Relaxed structures: La2S2Po

In La2S2Po, a fraction x of the S atoms was replaced by Se. Every composition used one cell of 10 atoms with 4 of these sites, and the atoms and the lattice relaxed.

La2S2Po (C2/m), relaxed in PBEsol (our DFT code):
{"group": "C2/m", "cell": {"a": 8.147, "b": 4.705, "c": 7.82, "beta": 90.0}, "sites": [["La", "4i", 0.1667, 0.5, 0.2716], ["Po", "2a", 0, 0, 0], ["S", "4i", 0.1667, 0.5, 0.6358]]}

La2S2Po (started in C2/m), relaxed in r2SCAN (our DFT code):
{"group": "P-3m1", "cell": {"a": 4.765, "c": 7.985}, "sites": [["La", "2d", "1/3", "2/3", 0.7276], ["Po", "1a", 0, 0, 0], ["S", "2d", "1/3", "2/3", 0.3651]]}

La2S2Po (C2/m), relaxed in LDA (CP2K):
{"group": "C2/m", "cell": {"a": 8.109, "b": 4.685, "c": 7.794, "beta": 90.03}, "sites": [["La", "4i", 0.1667, 0.5, 0.2706], ["Po", "2a", 0, 0, 0], ["S", "4i", 0.1667, 0.5, 0.6353]]}

La4SeS3Po2 (Cm), relaxed in r2SCAN (our DFT code):
{"group": "Cm", "cell": {"a": 18.049, "b": 4.801, "c": 8.332, "beta": 117.45}, "sites": [["La", "2a", 0.1336, 0, 0.4651], ["La", "2a", 0.136, 0.5, 0.9711], ["La", "2a", 0.3641, 0, 0.0385], ["La", "2a", 0.3656, 0.5, 0.524], ["Po", "2a", 0.0001, 0, 0.0014], ["Po", "2a", 0.0006, 0.5, 0.4996], ["S", "2a", 0.1815, 0, 0.8487], ["S", "2a", 0.1826, 0.5, 0.3483], ["S", "2a", 0.3169, 0.5, 0.1496], ["Se", "2a", 0.3189, 0, 0.6536]]}

La2SeSPo (Cm), relaxed in PBEsol (our DFT code):
{"group": "Cm", "cell": {"a": 8.294, "b": 4.79, "c": 7.85, "beta": 90.0}, "sites": [["La", "2a", 0.1667, 0.5, 0.2656], ["La", "2a", "1/3", 0, 0.7336], ["Po", "2a", 0, 0, 0.0008], ["S", "2a", 0.3333, 0, 0.362], ["Se", "2a", 0.1667, 0.5, 0.638]]}

La2SeSPo (started in Cm), relaxed in r2SCAN (our DFT code):
{"group": "P3m1", "cell": {"a": 4.844, "c": 8.037}, "sites": [["La", "1b", "1/3", "2/3", 0.7331], ["La", "1c", "2/3", "1/3", 0.2672], ["Po", "1a", 0, 0, 0.9988], ["S", "1c", "2/3", "1/3", 0.637], ["Se", "1b", "1/3", "2/3", 0.3639]]}

La2SeSPo (Cm), relaxed in LDA (CP2K):
{"group": "Cm", "cell": {"a": 8.247, "b": 4.762, "c": 7.846, "beta": 90.03}, "sites": [["La", "2a", 0.1666, 0.5, 0.7347], ["La", "2a", 0.3334, 0, 0.2649], ["Po", "2a", 0.5, 0.5, 0.0019], ["S", "2a", 0.1667, 0.5, 0.3626], ["Se", "2a", 0.3333, 0, 0.636]]}

La4Se3SPo2 (Cm), relaxed in r2SCAN (our DFT code):
{"group": "Cm", "cell": {"a": 18.2, "b": 4.878, "c": 8.467, "beta": 117.69}, "sites": [["La", "2a", 0.1311, 0, 0.4625], ["La", "2a", 0.1336, 0.5, 0.9689], ["La", "2a", 0.3667, 0, 0.0411], ["La", "2a", 0.3683, 0.5, 0.5267], ["Po", "2a", 0.4996, 0.5, 0.0011], ["Po", "2a", 0.5, 0, 0.4988], ["S", "2a", 0.318, 0.5, 0.151], ["Se", "2a", 0.1807, 0, 0.8472], ["Se", "2a", 0.1822, 0.5, 0.3485], ["Se", "2a", 0.3198, 0, 0.6542]]}

La2Se2Po (C2/m), relaxed in PBEsol (our DFT code):
{"group": "C2/m", "cell": {"a": 8.43, "b": 4.867, "c": 7.875, "beta": 90.01}, "sites": [["La", "4i", 0.1667, 0.5, 0.7396], ["Po", "2a", 0, 0, 0], ["Se", "4i", 0.1667, 0.5, 0.3604]]}

La2Se2Po (C2/m), relaxed in r2SCAN (our DFT code):
{"group": "C2/m", "cell": {"a": 8.521, "b": 4.92, "c": 8.081, "beta": 90.01}, "sites": [["La", "4i", 0.1667, 0.5, 0.7379], ["Po", "2a", 0, 0, 0], ["Se", "4i", 0.1666, 0.5, 0.3619]]}

La2Se2Po (C2/m), relaxed in LDA (CP2K):
{"group": "C2/m", "cell": {"a": 8.375, "b": 4.837, "c": 7.889, "beta": 90.01}, "sites": [["La", "4i", 0.1667, 0.5, 0.74], ["Po", "2a", 0, 0, 0], ["Se", "4i", 0.1667, 0.5, 0.362]]}
